Relaxed crystal structures

Ga7Sb5Te3 (R3m), relaxed in r2SCAN:
{"group": "R3m", "cell": {"a": 8.601, "c": 20.976}, "sites": [["Ga", "3a", 0, 0, 0.5], ["Ga", "9b", 0.4979, 0.5021, 0.0032], ["Ga", "9b", 0.5112, 0.4888, 0.5006], ["Sb", "3a", 0, 0, 0.1098], ["Sb", "3a", 0, 0, 0.6259], ["Sb", "9b", 0.5019, 0.4981, 0.1297], ["Te", "9b", 0.1589, 0.8411, 0.9619]]}

IrSbP (P213), relaxed in r2SCAN:
{"group": "P2_13", "cell": {"a": 6.056}, "sites": [["Ir", "4a", 0.9692, 0.9692, 0.9692], ["Sb", "4a", 0.6273, 0.6273, 0.6273], ["P", "4a", 0.3825, 0.3825, 0.3825]]}
